Relaxed structures from a DFT study of a regular Si-O bond near the interface of HfO2/SiO2 on Si(001)

They can include metastable forms and reference structures, such as a clean host or a free molecule. Learned potentials proposed many of the starting structures, and made any amorphous part.

A reaction's end (H6Hf33O130Si122), relaxed in HSE06:
291
Lattice="10.8885 0 0 0 10.8885 0 1.0762 -0.3654 37.9438" pbc="T T T"
O 2.863 2.72 0.162
O 8.327 8.109 0.216
Si 4.04 3.844 0.291
Si 9.47 9.261 0.264
Si 1.603 1.723 0.424
Si 2.013 7.051 0.372
Si 4.111 9.388 0.427
Si 7.207 6.971 0.499
Si 7.515 1.794 0.578
Si 9.182 3.569 0.621
Si 0.25 8.144 1.542
Si 2.834 0.049 1.622
Si 8.492 0.013 1.713
Si 5.679 2.777 1.66
Si 3.034 5.459 1.713
Si 5.64 8.192 1.745
Si 8.312 5.382 1.801
Si 0.108 2.757 1.855
Si 4.278 1.375 2.979
Si 9.792 6.792 2.994
Si 1.535 9.527 2.998
Si 7.042 9.57 3.045
Si 1.568 4.156 3.065
Si 4.348 6.798 3.124
Si 9.79 1.288 3.191
Si 6.931 4.101 3.159
Si 5.637 0.024 4.379
Si 2.934 2.738 4.371
Si 8.356 2.702 4.432
Si 0.221 5.486 4.433
Si 2.919 8.185 4.379
Si 8.411 8.163 4.363
Si 5.649 5.465 4.532
Si 0.263 10.832 4.49
Si 1.612 1.371 5.78
Si 6.988 1.361 5.774
Si 4.255 4.079 5.796
Si 9.74 4.088 5.765
Si 1.574 6.843 5.774
Si 7.065 6.835 5.797
Si 4.292 9.54 5.755
Si 9.74 9.495 5.789
Si 2.958 0.016 7.148
Si 8.368 -0.005 7.103
Si 0.22 2.726 7.121
Si 5.643 2.728 7.127
Si 2.915 5.471 7.125
Si 5.668 8.189 7.127
Si 8.4 5.447 7.151
Si 0.212 8.156 7.153
Si 4.32 1.378 8.512
Si 9.722 1.36 8.463
Si 1.566 4.114 8.48
Si 7.005 4.081 8.484
Si 4.3 6.808 8.479
Si 9.75 6.805 8.525
Si 1.577 9.527 8.485
Si 7.033 9.546 8.492
Si 11.062 -0.023 9.812
Si 8.353 2.706 9.837
Si 2.961 2.784 9.822
Si 5.654 5.444 9.845
Si 2.957 8.181 9.842
Si 5.7 0.024 9.855
Si 11.104 5.441 9.871
Si 8.373 8.175 9.862
Si 1.568 1.378 11.055
Si 9.688 4.084 11.18
Si 1.591 6.822 11.201
Si 6.993 6.815 11.205
Si 4.36 9.536 11.184
Si 9.712 9.536 11.248
Si 7.032 1.359 11.272
Si 4.323 4.106 11.256
Si 2.974 0.087 12.384
Si 11.066 2.654 12.411
Si 5.682 2.731 12.64
Si 2.973 5.519 12.586
Si 8.343 5.462 12.557
Si 5.687 8.181 12.614
Si 11.115 8.174 12.559
Si 8.335 -0.041 12.675
Si 1.536 4.043 13.683
Si 1.675 9.607 13.726
Si 4.284 1.314 13.912
Si 9.791 1.323 13.904
Si 9.736 6.817 13.911
Si 7.017 4.123 14.011
Si 4.261 6.921 14.032
Si 7.011 9.479 14.133
Si 2.626 2.522 15.043
Si 10.94 5.18 15.042
Si 0.566 0.187 15.139
Si 8.732 2.965 15.164
Si 3.287 8.779 15.198
Si 5.103 10.399 15.209
Si 5.86 5.771 15.298
Si 8.25 7.849 15.445
O 1.57 1.396 15.573
O 9.845 4.084 15.637
O 7.066 6.773 15.746
H 0.836 5.799 16.131
O 3.041 3.337 16.385
O 8.191 2.19 16.496
O 11.217 10.259 16.543
H 5.379 -0.064 16.612
O 5.124 5.422 16.71
O 2.511 8.672 16.673
O 8.92 8.106 16.931
Si 1.3 9.38 17.517
O 6.477 3.549 17.85
Si 2.583 3.393 17.934
Si 7.87 2.734 17.985
O 10.053 5.941 17.978
O 1.07 4.004 18.071
Si 5.317 4.64 18.101
Si 9.801 7.528 18.177
O 11.238 8.267 18.201
O 2.663 1.913 18.549
O 9.222 3.511 18.463
O 3.829 4.211 18.605
Si 10.503 4.52 18.634
O 1.977 10.277 18.68
O 7.472 1.542 18.969
H 5.079 8.496 19.086
O 5.944 5.547 19.287
H 5.004 7.779 19.318
Si 2.067 0.778 19.513
O 9.027 7.772 19.609
O 0.565 1.282 19.886
O 6.671 10.128 19.975
O 10.704 4.751 20.207
Si 7.537 0.59 20.258
O 9.128 0.287 20.45
Si 6.368 5.185 20.811
O 2.934 0.611 20.857
Si 10.395 1.053 21.058
O 7.81 4.54 21.096
Si 9.184 8.002 21.211
Hf 5.973 8.811 21.252
O 5.259 4.164 21.439
O 6.345 6.663 21.497
O 7.073 1.254 21.643
O 10.337 8.961 21.624
O 3.251 5.786 21.675
Hf 9.707 4.484 21.826
O 10.039 2.435 21.901
O 4.152 8.255 21.955
O 7.822 8.563 22.004
O 9.298 6.589 22.055
O 2.83 3.173 22.174
Si 3.872 4.386 22.202
O 1.552 7.726 22.153
O 11.046 0.297 22.334
Si 3.005 7.203 22.397
O 5.411 10.279 22.559
Hf 3.124 1.054 22.779
Hf 0.688 9.254 23.134
O 11.27 4.83 23.15
Hf 7.559 6.649 23.317
O 2.58 9.983 23.284
Hf 6.565 0.865 23.519
O 4.877 1.955 23.57
O 1.576 1.84 23.729
O 6.46 5.022 23.828
O 3.829 4.615 23.855
O 8.845 4.882 23.94
Hf 10.429 1.561 23.954
O 8.4 2 24.007
O 3.329 7.213 24.064
O 5.872 7.612 24.064
Hf 4.444 9.201 24.108
Hf 1.831 3.849 24.183
Hf 10.411 6.05 24.732
O 11.45 7.844 24.662
O 10.63 10.627 24.734
O 8.711 7.451 24.778
O 6.212 10.167 24.884
Hf 7.492 3.622 25.017
Hf 5.034 5.928 25.002
O 3.703 0.353 25.065
O 10.992 3.082 25.263
O 6.562 1.691 25.522
O 1.36 5.5 25.463
Hf 4.525 2.203 25.707
O 2.703 3.025 25.898
O 5.576 4.02 25.936
Hf 2.148 7.331 26.013
O 3.698 8.791 26.015
O 6.689 6.278 26.34
O 3.744 6.038 26.517
O 8.601 9.778 26.518
O 9.77 6.008 26.606
Hf 6.817 -0.232 26.747
Hf 8.29 7.591 26.782
Hf 10.52 10.44 26.79
O 1.449 0.785 26.857
O 7.976 3.763 26.914
O 1.272 9.133 26.873
Hf 3.014 10.482 26.904
O 9.923 1.467 27.045
Hf 0.93 2.723 27.164
O 4.684 0.91 27.347
O 6.496 8.839 27.562
Hf 6.503 4.928 27.905
O 9.967 7.944 28.019
O 1.935 6.914 28.072
O 7.251 1.149 28.178
O 10.376 3.925 28.205
O 2.232 3.798 28.326
Hf 8.864 2.506 28.381
O 4.901 3.691 28.477
Hf 3.371 5.481 28.499
O 8.018 6.184 28.553
Hf 9.949 5.87 28.747
O 5.211 6.41 28.852
O 2.768 9.727 28.87
O 10.615 10.338 28.87
Hf 0.826 8.521 28.975
Hf 5.587 1.887 29.205
O 0.916 1.879 29.363
O 7.291 3.473 29.414
Hf 5.763 8.349 29.393
O 5.395 10.499 29.654
O 3.721 1.518 29.902
O 11.057 6.948 30.112
Hf 2.35 2.982 30.207
O 9.26 1.876 30.269
O 2.888 5.116 30.382
O 7.372 8.232 30.38
Hf 3.596 10.377 30.524
Hf 10.887 0.494 30.583
O 9.54 4.65 30.768
O 4.41 8.496 30.9
O 0.905 9.367 30.882
O 5.852 2.495 31.249
Hf 7.924 3.247 31.402
O 1.938 0.856 31.61
O 1.064 3.693 31.673
Si 7.714 8.418 31.944
Si 10.583 4.501 31.98
O 3.512 3.397 32.065
O 7.072 4.926 32.098
Hf 11.162 7.871 32.139
O 9.173 7.856 32.195
O 9.88 0.102 32.279
O 2.401 7.22 32.262
O 7.467 9.96 32.333
Si 4.827 2.6 32.517
Hf 2.518 5.195 32.464
O 7.821 1.716 32.64
O 11.244 5.821 32.617
O 3.206 9.847 32.702
O 6.513 7.596 32.762
Si 8.415 0.256 32.933
O 4.243 1.125 32.884
Si 2.735 0.479 32.998
O 4.736 5.962 32.956
Hf 4.059 7.963 32.962
O 9.785 3.597 33.098
Si 6.384 5.948 33.104
O 5.428 3.304 33.858
O 11.184 8.712 33.936
O 1.918 0.785 34.319
O 2.443 5.219 34.424
O 7.191 5.848 34.518
O 8.271 0.074 34.556
Si 9.993 3.439 34.754
O 3.422 7.633 34.82
O 11.515 2.883 35.105
O 3.489 2.522 35.347
O 8.801 2.506 35.275
O 9.631 4.908 35.309
O 9.265 7.458 35.258
Si 5.113 2.784 35.384
Si 2.452 6.47 35.443
Si 10.757 8.137 35.369
O 6.207 1.568 35.525
Si 1.958 1.946 35.459
Si 8.485 6.06 35.488
Si 7.819 1.245 35.57
O 11.835 6.993 35.737
O 5.436 3.785 36.632
O 10.802 9.215 36.614
O 1.874 1.249 36.919
O 2.878 5.905 36.907
O 7.86 6.002 36.984
O 8.153 0.791 37.073
H 10.735 3.623 37.233
H 5.834 9.596 37.161
O 4.102 7.894 37.9

A reaction's end (H6Hf33O130Si122), relaxed in HSE06:
291
Lattice="10.8885 0 0 0 10.8885 0 1.0762 -0.3654 37.9438" pbc="T T T"
O 2.857 2.695 0.165
O 8.32 8.085 0.22
Si 4.032 3.82 0.294
Si 9.462 9.239 0.267
Si 1.595 1.699 0.419
Si 2.002 7.022 0.37
Si 4.104 9.359 0.417
Si 7.198 6.947 0.496
Si 7.506 1.766 0.572
Si 9.174 3.538 0.614
Si 0.239 8.112 1.536
Si 2.824 0.018 1.609
Si 8.477 -0.016 1.71
Si 5.669 2.744 1.653
Si 3.02 5.429 1.711
Si 5.628 8.162 1.74
Si 8.302 5.351 1.788
Si 0.097 2.725 1.851
Si 4.266 1.339 2.967
Si 9.781 6.756 2.982
Si 1.526 9.494 2.985
Si 7.029 9.536 3.038
Si 1.555 4.121 3.058
Si 6.923 4.067 3.144
Si 4.336 6.766 3.116
Si 9.777 1.255 3.184
Si 8.396 8.122 4.349
Si 5.619 -0.015 4.368
Si 2.919 2.697 4.357
Si 8.34 2.667 4.42
Si 0.204 5.448 4.422
Si 2.904 8.149 4.367
Si 5.639 5.424 4.512
Si 0.25 10.792 4.474
Si 4.274 9.499 5.742
Si 1.598 1.327 5.763
Si 6.97 1.323 5.757
Si 4.247 4.036 5.772
Si 9.723 4.048 5.751
Si 1.558 6.804 5.757
Si 7.05 6.788 5.779
Si 9.727 9.452 5.768
Si 2.936 -0.031 7.135
Si 8.352 -0.048 7.075
Si 0.201 2.679 7.098
Si 5.619 2.68 7.112
Si 2.908 5.427 7.092
Si 8.38 5.4 7.137
Si 5.649 8.138 7.103
Si 11.08 8.114 7.135
Si 9.706 1.307 8.439
Si 1.565 4.064 8.435
Si 4.296 1.328 8.498
Si 6.985 4.026 8.464
Si 4.278 6.762 8.458
Si 9.729 6.761 8.504
Si 1.552 9.481 8.473
Si 7.017 9.496 8.452
Si 11.036 -0.072 9.802
Si 5.677 -0.047 9.816
Si 8.33 2.639 9.81
Si 2.925 2.729 9.802
Si 5.63 5.392 9.815
Si 11.11 5.392 9.814
Si 2.929 8.128 9.825
Si 8.351 8.142 9.835
Si 1.534 1.326 11.054
Si 9.712 4.021 11.095
Si 7.015 1.259 11.235
Si 4.294 4.051 11.218
Si 1.558 6.769 11.182
Si 6.968 6.776 11.157
Si 4.334 9.481 11.16
Si 9.685 9.49 11.244
Si 2.952 0.031 12.371
Si 11.01 2.589 12.407
Si 8.399 5.432 12.417
Si 5.654 2.638 12.556
Si 2.939 5.459 12.554
Si 5.645 8.115 12.589
Si 11.085 8.125 12.551
Si 8.298 -0.119 12.696
Si 1.49 3.99 13.65
Si 1.646 9.559 13.719
Si 7.096 4.043 13.758
Si 4.267 1.261 13.896
Si 9.72 1.282 13.939
Si 9.69 6.761 13.886
Si 4.209 6.866 14.011
Si 6.954 9.37 14.142
Si 2.577 2.462 15
Si 10.911 5.143 15.014
Si 5.877 5.561 15.008
Si 0.523 0.151 15.12
Si 8.666 2.969 15.175
Si 3.243 8.737 15.221
Si 5.069 10.342 15.209
Si 8.143 7.683 15.454
O 1.542 1.348 15.569
O 9.813 4.062 15.615
O 6.993 6.535 15.718
H 4.323 4.126 16.058
H 0.812 5.774 16.093
O 5.197 4.575 16.181
O 3.012 3.316 16.335
O 8.011 2.374 16.538
O 11.152 10.243 16.523
H 5.357 -0.111 16.605
O 2.449 8.672 16.686
O 8.817 7.985 16.929
H 5.206 6.417 17.511
Si 1.247 9.41 17.526
Si 2.651 3.472 17.937
O 6.725 4.106 18.026
O 10.085 5.943 17.992
Si 7.85 2.967 18.052
O 1.138 4.066 18.077
Si 5.372 5.075 18.101
Si 9.755 7.512 18.189
O 11.158 8.321 18.21
O 3.891 4.376 18.434
O 9.344 3.477 18.485
O 2.738 2.006 18.591
O 1.935 10.368 18.637
Si 10.568 4.542 18.666
O 7.323 1.77 19.004
Si 2.085 0.849 19.509
O 5.777 5.709 19.563
O 8.986 7.754 19.624
O 0.597 1.375 19.899
O 6.665 10.22 19.964
Si 7.498 0.722 20.222
O 10.758 4.805 20.235
O 9.108 0.448 20.335
O 2.944 0.643 20.855
Si 10.381 1.135 21.03
Si 6.38 5.241 20.952
O 7.847 4.604 21.14
Si 9.213 8.04 21.215
Hf 6.042 8.881 21.274
O 10.412 8.983 21.527
O 5.338 4.168 21.613
O 7.086 1.309 21.66
O 3.31 5.807 21.715
O 6.421 6.725 21.659
Hf 9.738 4.551 21.846
O 10.052 2.502 21.908
O 4.215 8.288 21.93
O 7.888 8.665 22.021
O 9.336 6.658 22.111
O 1.614 7.768 22.135
O 2.858 3.213 22.213
O 10.974 0.326 22.31
Si 3.914 4.415 22.275
Si 3.066 7.244 22.392
O 5.465 10.308 22.578
Hf 3.142 1.095 22.779
Hf 0.716 9.285 23.092
O 11.296 4.881 23.177
O 2.6 10.025 23.267
Hf 7.6 6.708 23.396
Hf 6.597 0.918 23.536
O 4.893 1.982 23.59
O 1.577 1.86 23.711
Hf 10.436 1.588 23.945
O 3.84 4.647 23.923
O 6.497 5.075 23.889
O 8.417 2.048 24.021
O 8.876 4.939 23.983
O 3.375 7.266 24.065
O 5.908 7.674 24.149
Hf 4.475 9.245 24.13
Hf 1.839 3.876 24.202
O 11.497 7.885 24.638
O 10.65 -0.231 24.73
Hf 10.445 6.101 24.757
O 8.769 7.527 24.835
O 6.23 10.224 24.905
Hf 5.061 5.976 25.04
O 3.714 0.381 25.074
Hf 7.52 3.667 25.052
O 11.011 3.106 25.269
O 6.585 1.74 25.541
O 1.387 5.537 25.486
Hf 4.546 2.242 25.714
O 2.713 3.04 25.91
O 5.597 4.057 25.98
Hf 2.172 7.373 26.018
O 3.721 8.831 26.031
O 6.722 6.308 26.375
O 3.763 6.087 26.54
O 8.618 9.82 26.547
O 9.804 6.043 26.635
Hf 6.834 -0.198 26.768
Hf 8.313 7.632 26.822
Hf 10.541 10.475 26.786
O 1.462 0.814 26.867
O 8.001 3.798 26.947
O 1.286 9.16 26.879
Hf 3.031 10.52 26.916
O 9.937 1.5 27.055
Hf 0.941 2.75 27.171
O 4.7 0.946 27.355
O 6.513 8.87 27.578
Hf 6.521 4.955 27.937
O 1.948 6.947 28.08
O 9.977 7.975 28.053
O 7.266 1.18 28.199
O 10.396 3.946 28.224
O 2.246 3.826 28.331
Hf 8.883 2.531 28.4
O 4.91 3.724 28.511
Hf 3.381 5.511 28.51
O 8.039 6.204 28.586
Hf 9.969 5.89 28.765
O 5.221 6.438 28.871
O 2.782 9.755 28.88
O 10.637 10.368 28.872
Hf 0.841 8.548 28.984
Hf 5.598 1.916 29.218
O 0.929 1.903 29.371
O 7.304 3.492 29.434
Hf 5.769 8.376 29.404
O 5.405 10.522 29.663
O 3.732 1.54 29.911
O 11.08 6.968 30.127
Hf 2.363 3.007 30.209
O 9.275 1.896 30.287
O 2.89 5.143 30.39
O 7.379 8.246 30.386
Hf 3.608 10.4 30.534
Hf 10.9 0.514 30.589
O 9.55 4.666 30.782
O 4.418 8.518 30.913
O 0.915 9.387 30.892
O 5.865 2.504 31.263
Hf 7.937 3.26 31.417
O 1.947 0.87 31.615
O 1.075 3.708 31.682
Si 7.72 8.43 31.95
Si 10.594 4.514 31.991
O 3.525 3.417 32.064
O 7.075 4.939 32.101
Hf 11.168 7.886 32.142
O 9.179 7.868 32.202
O 9.889 0.109 32.282
O 2.406 7.239 32.273
O 7.471 9.973 32.332
Si 4.832 2.615 32.522
Hf 2.526 5.212 32.466
O 11.251 5.835 32.63
O 7.831 1.726 32.654
O 3.213 9.861 32.716
O 6.519 7.609 32.769
Si 8.424 0.263 32.933
O 4.245 1.141 32.893
Si 2.739 0.492 33.003
O 4.738 5.977 32.957
Hf 4.063 7.979 32.972
O 9.792 3.605 33.105
Si 6.385 5.961 33.105
O 5.429 3.316 33.867
O 11.187 8.719 33.945
O 1.913 0.791 34.32
O 2.447 5.217 34.426
O 7.19 5.852 34.519
O 8.279 0.071 34.555
Si 9.994 3.44 34.76
O 3.426 7.632 34.832
O 11.517 2.889 35.113
O 8.806 2.503 35.283
O 9.63 4.907 35.318
O 9.265 7.456 35.263
O 3.489 2.519 35.355
Si 5.113 2.782 35.386
Si 2.453 6.466 35.444
Si 10.757 8.134 35.372
O 6.209 1.566 35.521
Si 1.957 1.948 35.461
Si 8.483 6.058 35.487
Si 7.821 1.24 35.565
O 11.837 6.992 35.742
O 5.434 3.773 36.641
O 10.796 9.206 36.623
O 1.867 1.24 36.916
O 2.869 5.881 36.905
O 7.849 5.991 36.98
O 8.147 0.772 37.066
H 10.732 3.589 37.229
H 5.828 9.562 37.151
O 4.093 7.863 37.902
